Relaxed crystal structures

CsBiO2 (C2/c), relaxed in PBE:
{"group": "C2/c", "cell": {"a": 8.47, "b": 9.766, "c": 6.088, "beta": 123.51}, "sites": [["Bi", "4e", 0, 0.0809, 0.25], ["Cs", "4e", 0, 0.6422, 0.25], ["O", "8f", 0.1772, 0.9463, 0.2119]]}

DyBi2O4I (P4/mmm), relaxed in PBE:
{"group": "P4/mmm", "cell": {"a": 3.943, "c": 9.755}, "sites": [["Dy", "1a", 0, 0, 0], ["Bi", "2h", 0.5, 0.5, 0.2547], ["O", "4i", 0, 0.5, 0.1412], ["I", "1b", 0, 0, 0.5]]}

PbBiO2I (Cmcm), relaxed in PBE:
{"group": "Cmcm", "cell": {"a": 5.867, "b": 13.896, "c": 5.787}, "sites": [["Pb", "4c", 0, 0.4063, 0.25], ["Bi", "4c", 0, 0.0775, 0.25], ["I", "4c", 0, 0.7447, 0.25], ["O", "8e", 0.2342, 0, 0]]}

LaBi2O4I (P4/mmm), no spin, relaxed in PBE:
{"group": "P4/mmm", "cell": {"a": 4.04, "c": 9.866}, "sites": [["La", "1a", 0, 0, 0], ["Bi", "2h", 0.5, 0.5, 0.2602], ["O", "4i", 0, 0.5, 0.1526], ["I", "1b", 0, 0, 0.5]]}

PbBiO2Br (Cmcm), relaxed in PBE:
{"group": "Cmcm", "cell": {"a": 5.775, "b": 13.179, "c": 5.707}, "sites": [["Pb", "4c", 0, 0.3988, 0.25], ["Bi", "4c", 0, 0.0832, 0.25], ["Br", "4c", 0, 0.7448, 0.25], ["O", "8e", 0.2359, 0, 0]]}

SmBi2O4I (P4/mmm), relaxed in PBE:
{"group": "P4/mmm", "cell": {"a": 3.985, "c": 9.793}, "sites": [["Sm", "1a", 0, 0, 0], ["Bi", "2h", 0.5, 0.5, 0.257], ["O", "4i", 0, 0.5, 0.146], ["I", "1b", 0, 0, 0.5]]}

LaBiO2Te (Cmcm), relaxed in PBE:
{"group": "Cmcm", "cell": {"a": 5.766, "b": 13.01, "c": 5.785}, "sites": [["La", "4c", 0, 0.4021, 0.25], ["Bi", "4c", 0, 0.0895, 0.25], ["Te", "4c", 0, 0.7467, 0.25], ["O", "8e", 0.2451, 0, 0]]}
